Relaxed structures: Pm-3m ZrRu(110) on Pm-3m TaIr3(110)

3 cells of ZrRu(110) on 2 of TaIr3(110), with [1-11] along [1-10]; the film is strained by −2.5% and −2.5% in the plane and +2.3% along its normal. The learned potential PET-MAD placed the film on the substrate, for up to three pairs of terminations. DFT then relaxed up to 6 Å on each side of the interface, with the rest of the substrate held and the rest of the film rigid, and the same atoms of each slab alone.

The interface (30 Ir, 15 Ru, 10 Ta and 15 Zr atoms), relaxed in r2SCAN+rVV10:
70
Lattice="0 5.4956 0 -7.772 0 0 0 0 38.4" pbc="T T F"
Ta -7.771 2.75 7.312
Ta -3.885 2.75 7.312
Ir -3.886 5.491 7.286
Ir 0 5.491 7.286
Ir -5.83 1.389 8.465
Ir -1.944 1.389 8.465
Ir -5.829 4.103 8.466
Ir -1.943 4.103 8.466
Ta -3.888 0 9.902
Ta -0.002 0 9.902
Ir -3.887 2.747 9.902
Ir -0.001 2.747 9.902
Ir -5.829 1.374 11.285
Ir -1.943 1.374 11.285
Ir -5.829 4.12 11.287
Ir -1.943 4.12 11.287
Ir -3.886 0 12.666
Ir 0 0 12.666
Ta -3.886 2.748 12.666
Ta 0 2.748 12.666
Ir -5.829 1.374 14.04
Ir -1.943 1.374 14.04
Ir -5.829 4.122 14.04
Ir -1.943 4.122 14.04
Ir -3.89 2.754 15.41
Ir -0.002 2.752 15.414
Ta -7.766 0.007 15.453
Ta -3.891 5.493 15.453
Ir -5.826 1.382 16.753
Ir -1.955 1.383 16.76
Ir -5.82 4.125 16.768
Ir -1.942 4.115 16.769
Ir -7.739 0.009 18.135
Ir -3.901 5.473 18.144
Ta -0.056 2.733 18.229
Ta -3.839 2.799 18.257
Ir -5.773 1.328 19.449
Ir -1.954 1.411 19.487
Ir -5.932 4.028 19.5
Ir -1.915 4.287 19.502
Zr -7.608 1.121 21.351
Zr -4.809 5.102 21.549
Ru -5.066 2.381 21.701
Zr -2.436 2.959 21.669
Ru -7.581 3.969 21.686
Ru -2.315 0.202 21.837
Zr -6.274 3.094 23.925
Ru -6.242 0.353 23.97
Zr -3.681 1.255 24.021
Ru -1.081 2.143 24.013
Zr -1.051 4.903 23.987
Ru -3.667 4.003 24.054
Ru -2.374 0.333 26.333
Zr -7.555 1.249 26.333
Ru -4.965 2.165 26.333
Zr -2.374 3.081 26.333
Ru -7.555 3.997 26.333
Zr -4.965 4.913 26.333
Ru -6.26 0.333 28.696
Zr -3.666 1.25 28.721
Ru -1.079 2.165 28.696
Zr -6.257 3.081 28.721
Ru -3.67 3.997 28.696
Zr -1.076 4.913 28.721
Ru -2.373 0.33 30.832
Ru -4.964 2.162 30.832
Ru -7.554 3.994 30.832
Zr -7.552 1.251 31.117
Zr -2.37 3.083 31.117
Zr -4.961 4.915 31.117

The strained slab of Pm-3m ZrRu(110) alone (15 Ru and 15 Zr atoms), relaxed in r2SCAN+rVV10:
30
Lattice="0 5.4956 0 -7.772 0 0 0 0 23.04" pbc="T T F"
Zr -7.573 1.283 6.749
Zr -2.391 3.115 6.75
Zr -4.982 4.947 6.749
Ru -2.392 0.368 7.036
Ru -4.983 2.199 7.036
Ru -7.573 4.033 7.036
Ru -6.278 0.367 9.191
Zr -3.687 1.283 9.162
Ru -1.097 2.199 9.191
Zr -6.278 3.115 9.162
Ru -3.687 4.031 9.191
Zr -1.097 4.947 9.162
Ru -2.392 0.367 11.521
Zr -7.573 1.283 11.521
Ru -4.982 2.199 11.521
Zr -2.392 3.115 11.521
Ru -7.573 4.031 11.521
Zr -4.982 4.947 11.521
Ru -6.278 0.367 13.884
Zr -3.684 1.284 13.909
Ru -1.097 2.199 13.884
Zr -6.275 3.116 13.909
Ru -3.688 4.031 13.884
Zr -1.094 4.947 13.909
Ru -2.391 0.365 16.021
Ru -4.982 2.196 16.021
Ru -7.572 4.028 16.021
Zr -7.57 1.286 16.306
Zr -2.388 3.118 16.306
Zr -4.979 4.95 16.306

The interface (30 Ir, 15 Ru, 10 Ta and 15 Zr atoms), relaxed in r2SCAN+rVV10:
70
Lattice="0 5.4956 0 -7.772 0 0 0 0 38.4" pbc="T T F"
Ir -5.829 1.356 7.233
Ir -1.943 1.356 7.233
Ir -5.826 4.144 7.231
Ir -1.94 4.144 7.231
Ta -3.885 0.003 8.406
Ta 0.001 0.003 8.406
Ir -7.769 2.75 8.515
Ir -3.883 2.75 8.515
Ir -5.827 1.372 9.872
Ir -1.941 1.372 9.872
Ir -5.83 4.121 9.873
Ir -1.944 4.121 9.873
Ir -3.886 0.001 11.231
Ir 0 0.001 11.231
Ta -3.887 2.749 11.214
Ta -0.001 2.749 11.214
Ir -5.829 1.374 12.607
Ir -1.943 1.374 12.607
Ir -5.829 4.122 12.607
Ir -1.943 4.122 12.607
Ta -3.886 0 13.981
Ta 0 0 13.981
Ir -3.886 2.748 13.981
Ir 0 2.748 13.981
Ir -5.835 1.371 15.358
Ir -1.946 1.369 15.358
Ir -5.835 4.122 15.354
Ir -1.943 4.127 15.368
Ir -3.883 0.011 16.735
Ta -3.858 2.769 16.655
Ir -0.012 5.48 16.706
Ta -0.051 2.717 16.756
Ir -5.838 1.397 18.115
Ir -5.838 4.083 18.086
Ir -1.921 1.333 18.216
Ir -1.927 4.127 18.177
Ta -7.697 0.097 19.333
Ir -3.864 2.681 19.317
Ir -0.024 2.861 19.55
Ta -4.086 5.324 19.48
Zr -5.196 2.59 21.442
Zr -2.351 1.027 21.46
Ru -2.498 3.811 21.502
Ru -7.647 1.549 21.872
Zr -7.708 4.349 21.902
Ru -5.092 5.408 21.854
Zr -3.744 4.441 23.941
Ru -3.754 1.717 24.019
Zr -6.317 0.778 24.098
Zr -1.217 2.573 24.086
Ru -6.364 3.498 24.104
Ru -1.185 5.348 24.107
Zr -2.47 0.765 26.403
Ru -7.651 1.681 26.403
Zr -5.061 2.597 26.403
Ru -2.47 3.513 26.403
Zr -7.651 4.429 26.403
Ru -5.061 5.345 26.403
Zr -6.353 0.766 28.791
Ru -3.766 1.681 28.766
Zr -1.172 2.598 28.791
Ru -6.356 3.513 28.766
Zr -3.762 4.429 28.791
Ru -1.175 5.345 28.766
Ru -7.65 1.678 30.903
Ru -2.469 3.51 30.903
Ru -5.06 5.342 30.903
Zr -2.467 0.768 31.188
Zr -5.057 2.6 31.188
Zr -7.648 4.431 31.188
